Relaxed structures from a DFT study of cyclo[C(CCH2)CHCHCHCH] adsorbed on Ru/Si-terminated CsCl-type RuSi(110)

They can include metastable forms and reference structures, such as a clean host or a free molecule. Learned potentials proposed many of the starting structures, and made any amorphous part.

A slab (C7H6Ru32Si32), relaxed in rev-vdW-DF2 with the first 32 atoms held:
77
Lattice="10.1525 0 0 -3.3842 9.5719 0 0 0 22.5" pbc="T T F"
Ru 0.846 1.196 6
Si 3.384 1.196 6
Ru 5.922 1.196 6
Si 8.46 1.196 6
Si 0 3.59 6
Ru 2.538 3.59 6
Si 5.076 3.59 6
Ru 7.614 3.59 6
Ru -0.846 5.982 6
Si 1.692 5.982 6
Ru 4.23 5.982 6
Si 6.768 5.982 6
Si -1.692 8.375 6
Ru 0.846 8.375 6
Si 3.384 8.375 6
Ru 5.922 8.375 6
Si 0 0 8.072
Ru 2.538 0 8.072
Si 5.076 0 8.072
Ru 7.614 0 8.072
Ru -0.846 2.393 8.072
Si 1.692 2.393 8.072
Ru 4.23 2.393 8.072
Si 6.768 2.393 8.072
Si -1.692 4.786 8.072
Ru 0.846 4.786 8.072
Si 3.384 4.786 8.072
Ru 5.922 4.786 8.072
Ru -2.538 7.179 8.072
Si 0 7.179 8.072
Ru 2.538 7.179 8.072
Si 5.076 7.179 8.072
Ru 5.886 1.229 10.1
Ru 2.566 3.553 10.121
Ru 7.58 3.602 10.074
Ru -0.877 5.996 10.073
Si 1.709 5.982 10.149
Ru 4.234 5.977 10.075
Ru 0.855 8.364 10.07
Ru 5.955 8.374 10.124
Ru 0.882 1.165 10.237
Si 3.395 1.191 10.233
Si 8.437 1.21 10.163
Si -0.026 3.604 10.153
Si 5.073 3.593 10.197
Si 6.76 5.972 10.171
Si -1.676 8.362 10.234
Si 3.403 8.357 10.153
Ru 9.198 2.486 12.104
Ru 0.851 4.818 12.064
Ru 5.893 4.823 12.125
Ru 2.585 7.15 12.119
Ru 4.19 9.569 12.096
Si 3.373 4.763 12.217
Ru -2.486 7.148 12.201
Si 0.063 7.12 12.222
Si 5.109 7.228 12.245
Ru -0.624 9.455 12.236
Si 1.774 9.498 12.161
Ru 4.231 2.354 12.272
Si 6.725 2.395 12.256
Si 1.588 2.487 12.286
Si -1.674 4.864 12.284
Si 9.929 0.149 12.354
C -2.472 9.194 13.78
C 1.95 0.554 14.165
C 1.802 2.057 14.172
C -2.624 7.841 14.281
C 3.325 0.223 14.412
C 3.199 2.568 14.377
C 4.087 1.48 14.5
H 6.529 7.591 14.652
H 3.396 3.559 14.782
H 0.314 8.849 14.802
H 5.091 1.541 14.918
H 1.036 2.453 14.853
H -1.835 7.476 14.951

A slab (C7H6Ru32Si32), relaxed in rev-vdW-DF2 with the first 32 atoms held:
77
Lattice="10.1525 0 0 -3.3842 9.5719 0 0 0 22.5" pbc="T T F"
Ru 0.846 1.196 6
Si 3.384 1.196 6
Ru 5.922 1.196 6
Si 8.46 1.196 6
Si 0 3.59 6
Ru 2.538 3.59 6
Si 5.076 3.59 6
Ru 7.614 3.59 6
Ru -0.846 5.982 6
Si 1.692 5.982 6
Ru 4.23 5.982 6
Si 6.768 5.982 6
Si -1.692 8.375 6
Ru 0.846 8.375 6
Si 3.384 8.375 6
Ru 5.922 8.375 6
Si 0 0 8.072
Ru 2.538 0 8.072
Si 5.076 0 8.072
Ru 7.614 0 8.072
Ru -0.846 2.393 8.072
Si 1.692 2.393 8.072
Ru 4.23 2.393 8.072
Si 6.768 2.393 8.072
Si -1.692 4.786 8.072
Ru 0.846 4.786 8.072
Si 3.384 4.786 8.072
Ru 5.922 4.786 8.072
Ru -2.538 7.179 8.072
Si 0 7.179 8.072
Ru 2.538 7.179 8.072
Si 5.076 7.179 8.072
Ru 0.858 1.189 10.145
Ru 5.896 1.22 10.118
Ru 2.543 3.582 10.14
Ru 7.633 3.555 10.119
Ru -0.824 5.973 10.098
Ru 4.223 5.977 10.078
Ru 0.818 8.388 10.107
Ru 5.914 8.386 10.075
Si 3.409 1.19 10.21
Si 8.452 1.193 10.182
Si -0.026 3.591 10.21
Si 5.087 3.596 10.206
Si 1.711 6.017 10.178
Si 6.761 5.989 10.158
Si -1.692 8.36 10.188
Si 3.4 8.383 10.17
Ru 7.631 0.018 12.127
Si 1.754 2.369 12.145
Ru 5.917 4.829 12.119
Ru 2.574 7.217 12.116
Ru 7.581 7.177 12.105
Ru 0.834 4.799 12.186
Si 3.394 4.833 12.189
Si 8.414 4.826 12.228
Si -0.012 7.145 12.247
Ru -0.786 9.547 12.238
Si 1.746 9.556 12.187
Si 6.732 9.559 12.176
Ru 4.259 2.361 12.259
Si 6.825 2.433 12.306
Ru -0.795 2.475 12.267
Si 5.081 7.198 12.356
C 0.51 3.031 13.923
C 1.768 0.775 14.305
C 1.696 2.243 14.265
C 0.482 4.404 14.352
C 3.125 0.392 14.479
C 3.061 2.72 14.493
H 0.916 0.164 14.603
C 3.933 1.611 14.558
H -0.489 4.83 14.614
H 3.338 3.744 14.736
H 4.952 1.64 14.94
H 0.064 9.009 14.889
H 1.29 4.754 15.008

A slab (C7H6Ru32Si32), relaxed in rev-vdW-DF2 with the first 32 atoms held:
77
Lattice="10.1525 0 0 -3.3842 9.5719 0 0 0 22.5" pbc="T T F"
Ru 0.846 1.196 6
Si 3.384 1.196 6
Ru 5.922 1.196 6
Si 8.46 1.196 6
Si 0 3.59 6
Ru 2.538 3.59 6
Si 5.076 3.59 6
Ru 7.614 3.59 6
Ru -0.846 5.982 6
Si 1.692 5.982 6
Ru 4.23 5.982 6
Si 6.768 5.982 6
Si -1.692 8.375 6
Ru 0.846 8.375 6
Si 3.384 8.375 6
Ru 5.922 8.375 6
Si 0 0 8.072
Ru 2.538 0 8.072
Si 5.076 0 8.072
Ru 7.614 0 8.072
Ru -0.846 2.393 8.072
Si 1.692 2.393 8.072
Ru 4.23 2.393 8.072
Si 6.768 2.393 8.072
Si -1.692 4.786 8.072
Ru 0.846 4.786 8.072
Si 3.384 4.786 8.072
Ru 5.922 4.786 8.072
Ru -2.538 7.179 8.072
Si 0 7.179 8.072
Ru 2.538 7.179 8.072
Si 5.076 7.179 8.072
Ru 0.895 1.184 10.119
Ru 5.955 1.167 10.121
Ru 2.529 3.585 10.079
Ru 7.61 3.589 10.09
Ru -0.872 5.996 10.086
Ru 4.234 5.969 10.055
Ru 0.816 8.409 10.115
Ru 5.918 8.396 10.103
Si 3.393 1.21 10.203
Si 8.445 1.2 10.201
Si -0.003 3.593 10.163
Si 5.074 3.593 10.166
Si 1.692 5.958 10.157
Si 6.733 5.971 10.205
Si 3.406 8.346 10.212
Si -1.678 8.385 10.207
Si 10.106 0.032 12.103
Ru -0.829 2.413 12.113
Ru 4.238 2.434 12.113
Ru 0.823 4.764 12.119
Ru 5.901 4.768 12.143
Ru 2.523 7.12 12.095
Si 5.041 0.025 12.209
Si 1.726 2.429 12.248
Si 0.023 7.122 12.185
Ru -2.514 7.193 12.162
Ru 4.16 9.527 12.247
Si 6.782 2.38 12.297
Si 3.372 4.804 12.314
Si 8.45 4.786 12.281
Ru -0.846 9.538 12.277
Si 5.018 7.045 12.68
C 5.127 8.341 14.083
C -2.524 7.768 14.301
C 6.506 8.713 14.444
C -1.308 8.577 14.481
C 4.015 9.102 14.491
H 3.04 8.619 14.578
C 1.694 0.347 14.713
C 0.257 0.412 14.72
H -0.326 1.33 14.805
H 7.563 6.782 14.774
H -0.354 8.151 14.79
H 2.363 1.145 15.031
H 7.549 0.39 15.152
